Relaxed surfaces of ZrHf2NC2 (Immm)

Miller indices refer to the conventional cell with roughly a = 3.3 Å, b = 9.8 Å, c = 4.6 Å. A slab's termination, or an adsorbate's site, needn't be the most stable one. Unless it was free, the lattice is the bulk crystal's, which may come from another functional.

A (130) slab (8 C, 8 Hf, 4 N and 4 Zr atoms), relaxed in r2SCAN:
24
Lattice="4.6181 0 0 -2.309 6.9463 0 0 0 21.9823" pbc="T T F"
C 2.309 0.018 7.525
C 0 2.308 7.497
Hf 0 0.002 7.62
Hf 2.309 2.308 7.64
Zr 0 4.627 7.606
N 2.309 4.614 7.573
N 2.309 2.312 9.794
C 0 4.644 9.811
C 2.309 6.932 9.799
Zr 0 2.312 9.858
Hf 2.309 4.648 9.863
Hf 0 6.927 9.851
Zr 0 0.001 12.124
Hf 2.309 2.332 12.132
Hf 0 4.612 12.119
N 2.309 0.001 12.188
C 0 2.328 12.183
C 2.309 4.615 12.171
Hf 2.309 0.005 14.343
Hf 0 2.312 14.363
N 0 4.645 14.41
Zr 2.309 4.633 14.376
C 0 0.006 14.486
C 2.309 2.295 14.457

A (130) slab with CO added as an adsorbate (17 C, 16 Hf, 8 N, 1 O and 8 Zr atoms), relaxed in r2SCAN with the first 24 atoms held:
50
Lattice="2.309 6.9463 0 -9.2361 0 0 0 0 21.9823" pbc="T T F"
C -4.618 2.308 6.247
C 0 2.308 6.247
C -6.927 0.018 6.275
C -2.309 0.018 6.275
N -6.927 4.614 6.323
N -2.309 4.614 6.323
Hf -4.618 0.002 6.37
Hf 0 0.002 6.37
Hf -6.927 2.308 6.39
Hf -2.309 2.308 6.39
Zr -4.618 4.627 6.356
Zr 0 4.627 6.356
N -6.927 2.312 8.544
N -2.309 2.312 8.544
C -6.927 6.932 8.549
C -2.309 6.932 8.549
Zr -4.618 2.312 8.608
Zr 0 2.312 8.608
Hf -6.927 4.648 8.613
C -4.618 4.644 8.561
Hf -2.309 4.648 8.613
C 0 4.644 8.561
Hf -4.618 6.927 8.601
Hf 0 6.927 8.601
N -6.928 0.008 10.927
Zr -4.632 0.018 10.89
N -2.311 -0.001 10.921
Hf -6.922 2.31 10.923
Hf -2.318 2.334 10.863
C 0 2.322 10.942
C -6.925 4.621 10.929
Hf -4.609 4.608 10.874
C -2.305 4.619 10.913
Hf 0 4.611 10.861
Zr -6.918 6.943 10.865
C -4.617 2.335 10.955
Hf -0.063 2.292 13.107
Zr -6.942 4.687 13.126
Zr -2.281 4.652 13.12
Hf -0.006 6.936 13.071
C -6.943 2.322 13.164
Hf -4.525 2.337 13.238
C -2.295 2.294 13.215
N 0.008 4.645 13.164
N -4.607 4.665 13.157
Hf -4.634 6.871 13.175
C -2.266 6.925 13.202
C 2.294 6.941 13.223
C -6.538 1.73 14.413
O -5.639 2.329 15.146

A (130) slab with CO added as an adsorbate (17 C, 16 Hf, 8 N, 1 O and 8 Zr atoms), relaxed in r2SCAN with the first 24 atoms held:
50
Lattice="2.309 6.9463 0 -9.2361 0 0 0 0 21.9823" pbc="T T F"
C -4.618 2.308 6.247
C 0 2.308 6.247
C -6.927 0.018 6.275
C -2.309 0.018 6.275
N -6.927 4.614 6.323
N -2.309 4.614 6.323
Hf -4.618 0.002 6.37
Hf 0 0.002 6.37
Hf -6.927 2.308 6.39
Hf -2.309 2.308 6.39
Zr -4.618 4.627 6.356
Zr 0 4.627 6.356
N -6.927 2.312 8.544
N -2.309 2.312 8.544
C -6.927 6.932 8.549
C -2.309 6.932 8.549
Zr -4.618 2.312 8.608
Zr 0 2.312 8.608
Hf -6.927 4.648 8.613
C -4.618 4.644 8.561
Hf -2.309 4.648 8.613
C 0 4.644 8.561
Hf -4.618 6.927 8.601
Hf 0 6.927 8.601
Zr -0.02 -0.001 10.865
Hf -6.929 2.328 10.866
C -4.619 2.328 10.93
Hf -2.301 2.313 10.878
C 0.001 2.328 10.922
C -6.929 4.615 10.912
Hf -4.616 4.617 10.855
C -2.31 4.618 10.912
Hf -0.006 4.63 10.89
N -4.617 6.941 10.948
Zr -2.293 6.922 10.911
N -2.309 0.002 10.951
Hf -6.994 0 13.084
Hf 0.021 2.345 13.101
Hf -4.637 2.373 13.09
Zr -6.937 4.616 13.116
N 0.04 4.594 13.123
C -9.22 0.012 13.248
C -6.922 2.288 13.197
C -2.302 2.31 13.189
N -4.631 4.626 13.16
Zr -2.342 4.551 13.189
C -4.623 0.064 13.276
Hf -2.213 0.053 13.257
C -1.882 6.352 14.472
O -0.869 6.776 15.173

A (130) slab with CO added as an adsorbate (17 C, 16 Hf, 8 N, 1 O and 8 Zr atoms), relaxed in r2SCAN with the first 24 atoms held:
50
Lattice="2.309 6.9463 0 -9.2361 0 0 0 0 21.9823" pbc="T T F"
C -4.618 2.308 6.247
C 0 2.308 6.247
C -6.927 0.018 6.275
C -2.309 0.018 6.275
N -6.927 4.614 6.323
N -2.309 4.614 6.323
Hf -4.618 0.002 6.37
Hf 0 0.002 6.37
Hf -6.927 2.308 6.39
Hf -2.309 2.308 6.39
Zr -4.618 4.627 6.356
Zr 0 4.627 6.356
N -6.927 2.312 8.544
N -2.309 2.312 8.544
C -6.927 6.932 8.549
C -2.309 6.932 8.549
Zr -4.618 2.312 8.608
Zr 0 2.312 8.608
Hf -6.927 4.648 8.613
C -4.618 4.644 8.561
Hf -2.309 4.648 8.613
C 0 4.644 8.561
Hf -4.618 6.927 8.601
Hf 0 6.927 8.601
Zr 0 0.001 10.847
N -6.932 0 10.93
N -2.302 0.001 10.93
Hf -6.933 2.335 10.868
C -4.621 2.329 10.935
Hf -2.305 2.331 10.861
C 0.003 2.333 10.916
C -6.931 4.611 10.905
Hf -4.621 4.618 10.854
C -2.307 4.615 10.917
Hf 0.004 4.609 10.857
Zr -2.308 6.945 10.885
Hf -7.039 0.012 13.072
Hf -2.198 0.018 13.07
Hf 0.014 2.327 13.088
Hf -4.635 2.425 13.092
Zr -2.284 4.522 13.106
Zr -6.948 4.614 13.106
C -0.001 0.008 13.232
C -6.927 2.287 13.212
C -2.308 2.298 13.214
N -4.615 4.623 13.173
N -0.002 4.644 13.17
C -4.618 0.016 13.408
C -2.317 6.907 14.72
O -2.324 6.858 15.908

A (001) slab (8 C, 8 Hf, 4 N and 4 Zr atoms), relaxed in r2SCAN:
24
Lattice="3.2729 0 0 0 9.8284 0 0 0 21.9271" pbc="T T F"
C 1.636 1.685 7.49
N 1.636 4.914 7.527
C 1.636 8.144 7.49
Zr 0 0 7.564
Hf 0 3.277 7.615
Hf 0 6.552 7.615
N 0 0 9.744
Hf 1.636 1.651 9.823
C 0 3.25 9.793
C 0 6.579 9.793
Hf 1.636 8.177 9.823
Zr 1.636 4.914 9.855
Zr 0 0 12.072
C 1.636 1.664 12.134
Hf 0 3.263 12.104
Hf 0 6.566 12.104
C 1.636 8.164 12.134
N 1.636 4.914 12.183
Hf 1.636 1.637 14.312
Hf 1.636 8.191 14.312
N 0 0 14.4
C 0 3.229 14.437
Zr 1.636 4.914 14.363
C 0 6.599 14.437

A (001) slab with CO added as an adsorbate (17 C, 16 Hf, 8 N, 1 O and 8 Zr atoms), relaxed in r2SCAN with the first 24 atoms held:
50
Lattice="6.5458 0 0 0 9.8284 0 0 0 21.9271" pbc="T T F"
C 1.636 1.685 6.24
C 4.909 1.685 6.24
C 1.636 8.144 6.24
C 4.909 8.144 6.24
Zr 0 0 6.314
Zr 3.273 0 6.314
N 1.636 4.914 6.277
N 4.909 4.914 6.277
Hf 0 3.277 6.365
Hf 3.273 3.277 6.365
Hf 0 6.552 6.365
Hf 3.273 6.552 6.365
N 0 0 8.494
N 3.273 0 8.494
C 0 3.25 8.543
C 3.273 3.25 8.543
C 0 6.579 8.543
C 3.273 6.579 8.543
Hf 1.636 1.651 8.573
Hf 4.909 1.651 8.573
Zr 1.636 4.914 8.605
Zr 4.909 4.914 8.605
Hf 1.636 8.177 8.573
Hf 4.909 8.177 8.573
Zr 0.002 0.005 10.847
Hf 0.002 6.567 10.842
Hf 3.276 6.579 10.836
Zr 3.267 9.823 10.799
C 1.638 1.663 10.905
C 4.908 1.664 10.88
Hf 3.268 3.245 10.855
Hf 6.535 3.233 10.89
N 1.638 4.918 10.93
N 4.915 4.913 10.937
C 1.636 8.164 10.879
C 4.913 8.164 10.879
Hf 4.83 1.608 13.129
Zr 1.681 4.969 13.092
Zr 4.873 4.958 13.101
Hf 1.621 8.188 13.055
Hf 4.928 8.191 13.052
N 0.007 9.754 13.102
N 3.269 0.019 13.18
Hf 1.719 1.594 13.189
C 3.278 3.249 13.164
C 0.027 3.274 13.18
C 0.003 6.596 13.187
C 3.28 6.589 13.176
C 6.406 2.513 14.391
O 0.874 2.164 15.125

A (001) slab with CO added as an adsorbate (17 C, 16 Hf, 8 N, 1 O and 8 Zr atoms), relaxed in r2SCAN with the first 24 atoms held:
50
Lattice="6.5458 0 0 0 9.8284 0 0 0 21.9271" pbc="T T F"
C 1.636 1.685 6.24
C 4.909 1.685 6.24
C 1.636 8.144 6.24
C 4.909 8.144 6.24
Zr 0 0 6.314
Zr 3.273 0 6.314
N 1.636 4.914 6.277
N 4.909 4.914 6.277
Hf 0 3.277 6.365
Hf 3.273 3.277 6.365
Hf 0 6.552 6.365
Hf 3.273 6.552 6.365
N 0 0 8.494
N 3.273 0 8.494
C 0 3.25 8.543
C 3.273 3.25 8.543
C 0 6.579 8.543
C 3.273 6.579 8.543
Hf 1.636 1.651 8.573
Hf 4.909 1.651 8.573
Zr 1.636 4.914 8.605
Zr 4.909 4.914 8.605
Hf 1.636 8.177 8.573
Hf 4.909 8.177 8.573
Hf 0.009 6.569 10.841
Zr 3.262 9.821 10.812
Zr 6.543 9.819 10.795
C 1.638 1.662 10.882
C 4.905 1.662 10.889
Hf 3.25 3.244 10.886
Hf 0.019 3.273 10.88
N 4.912 4.921 10.933
Hf 3.263 6.56 10.856
C 1.633 8.166 10.878
C 4.908 8.164 10.875
N 1.64 4.914 10.952
Hf 4.948 1.596 13.049
Hf 4.892 8.196 13.047
Hf 1.596 1.553 13.13
Zr 4.949 4.963 13.101
Hf 1.639 8.196 13.052
N 3.278 9.808 13.138
N 6.542 0.01 13.161
C 6.488 3.232 13.154
C 3.307 3.254 13.172
C 0.002 6.606 13.204
C 3.272 6.625 13.163
Zr 1.616 5.003 13.265
C 2.582 3.083 14.404
O 2.319 4.096 15.169

A (001) slab with CO added as an adsorbate (17 C, 16 Hf, 8 N, 1 O and 8 Zr atoms), relaxed in r2SCAN with the first 24 atoms held:
50
Lattice="6.5458 0 0 0 9.8284 0 0 0 21.9271" pbc="T T F"
C 1.636 1.685 6.24
C 4.909 1.685 6.24
C 1.636 8.144 6.24
C 4.909 8.144 6.24
Zr 0 0 6.314
Zr 3.273 0 6.314
N 1.636 4.914 6.277
N 4.909 4.914 6.277
Hf 0 3.277 6.365
Hf 3.273 3.277 6.365
Hf 0 6.552 6.365
Hf 3.273 6.552 6.365
N 0 0 8.494
N 3.273 0 8.494
C 0 3.25 8.543
C 3.273 3.25 8.543
C 0 6.579 8.543
C 3.273 6.579 8.543
Hf 1.636 1.651 8.573
Hf 4.909 1.651 8.573
Zr 1.636 4.914 8.605
Zr 4.909 4.914 8.605
Hf 1.636 8.177 8.573
Hf 4.909 8.177 8.573
Zr 0.008 9.821 10.83
Zr 3.264 9.821 10.83
C 1.636 1.661 10.885
C 4.909 1.664 10.88
Hf 0 3.263 10.856
Hf 3.272 3.263 10.856
N 1.636 4.917 10.931
N 4.909 4.911 10.926
Hf 0.011 6.577 10.863
Hf 3.262 6.577 10.863
C 1.636 8.168 10.858
C 4.909 8.165 10.891
N 3.288 0.011 13.143
N 6.531 0.011 13.143
Hf 1.637 1.639 13.066
Hf 4.909 1.635 13.057
Zr 1.636 4.901 13.114
Zr 4.909 4.914 13.105
Hf 1.636 8.185 13.123
Hf 4.909 8.196 13.067
C 0.003 3.229 13.181
C 3.269 3.229 13.181
C 3.282 6.586 13.192
C 6.536 6.586 13.192
C 1.642 7.798 15.422
O 1.647 7.451 16.506
